Relaxed structures: Fm-3m TiN(100) on Fm-3m Cu(111)

3 cells of TiN(100) on 5 of Cu(111), with [001] along [1-21]; the film is strained by +3.3% and −0.6% in the plane and −0.2% along its normal. The learned potential PET-MAD placed the film on the substrate, for up to three pairs of terminations. DFT then relaxed up to 6 Å on each side of the interface, with the rest of the substrate held and the rest of the film rigid, and the same atoms of each slab alone.

The interface (30 Cu, 18 N and 18 Ti atoms), relaxed in r2SCAN+rVV10:
66
Lattice="0 4.3716 0 -6.3098 -2.1858 0 0 0 38.4" pbc="T T F"
Cu -5.047 -1.462 7.662
Cu -3.785 0.724 7.662
Cu -1.261 0.724 7.662
Cu -2.523 2.909 7.662
Cu 0.001 2.909 7.662
Cu -3.786 -0.734 9.69
Cu -5.048 1.452 9.69
Cu -2.524 1.452 9.69
Cu 0 1.452 9.69
Cu -1.262 3.638 9.69
Cu -6.305 -2.184 11.722
Cu -5.043 0.002 11.722
Cu -2.519 0.002 11.722
Cu -3.781 2.188 11.722
Cu -1.257 2.188 11.722
Cu -1.264 0.765 13.738
Cu -5.035 -1.477 13.791
Cu -6.296 0.745 13.761
Cu -3.801 0.709 13.791
Cu -2.541 2.931 13.761
Cu -1.256 3.709 15.712
Cu -6.272 -0.701 15.764
Cu -2.551 1.485 15.764
Cu -3.812 -0.757 15.921
Cu -5.01 1.429 15.923
Cu -1.255 2.25 17.628
Cu -2.496 0.054 17.765
Cu -0.016 0.059 17.767
Cu -5.121 0.039 18.15
Cu -3.699 2.221 18.149
N -5.445 -0.005 20.237
N -3.371 2.18 20.236
Ti -1.253 2.171 20.227
Ti -3.342 -0.01 20.291
N -1.253 -0.004 20.258
Ti -5.474 2.176 20.291
Ti -5.471 -0.008 22.343
N -3.359 -0.009 22.314
Ti -1.254 -0.008 22.349
N -5.457 2.178 22.314
Ti -3.345 2.177 22.342
N -1.253 2.178 22.296
N -5.458 -0.009 24.444
Ti -3.351 -0.009 24.423
Ti -5.465 2.178 24.423
N -3.358 2.177 24.444
Ti -1.253 2.178 24.431
N -1.253 -0.008 24.452
Ti -5.46 -0.008 26.547
N -3.355 -0.009 26.52
Ti -1.253 -0.008 26.547
N -5.458 2.177 26.52
Ti -3.356 2.178 26.547
N -1.251 2.177 26.52
N -5.459 -0.01 28.64
Ti -3.357 -0.01 28.62
N -1.252 -0.01 28.64
Ti -5.46 2.176 28.62
N -3.355 2.175 28.64
Ti -1.253 2.176 28.62
Ti -5.458 -0.011 30.609
Ti -1.252 -0.011 30.609
Ti -3.355 2.174 30.609
N -3.354 -0.008 30.779
N -5.457 2.178 30.779
N -1.251 2.178 30.779

The strained slab of Fm-3m TiN(100) alone (18 N and 18 Ti atoms), relaxed in r2SCAN+rVV10:
36
Lattice="0 4.3716 0 -6.3098 -2.1858 0 0 0 24" pbc="T T F"
N -5.458 -0.01 6.714
N -1.252 -0.011 6.714
N -3.355 2.175 6.714
Ti -3.355 -0.011 6.875
Ti -5.458 2.175 6.875
Ti -1.252 2.175 6.876
N -3.355 -0.011 8.84
N -5.458 2.175 8.84
N -1.252 2.175 8.84
Ti -5.458 -0.011 8.883
Ti -1.252 -0.01 8.883
Ti -3.355 2.175 8.883
Ti -3.355 -0.01 10.931
Ti -5.458 2.175 10.931
Ti -1.252 2.175 10.931
N -5.458 -0.011 10.978
N -1.252 -0.011 10.978
N -3.355 2.175 10.978
N -3.354 -0.011 13.039
N -5.457 2.175 13.039
N -1.251 2.175 13.039
Ti -5.459 -0.01 13.067
Ti -1.252 -0.01 13.067
Ti -3.356 2.176 13.067
Ti -3.356 -0.011 15.14
Ti -5.459 2.174 15.14
Ti -1.253 2.174 15.14
N -5.458 -0.012 15.16
N -1.251 -0.012 15.16
N -3.355 2.174 15.16
Ti -5.457 -0.013 17.129
Ti -1.251 -0.013 17.129
Ti -3.354 2.173 17.129
N -3.353 -0.009 17.299
N -5.457 2.177 17.299
N -1.25 2.177 17.299
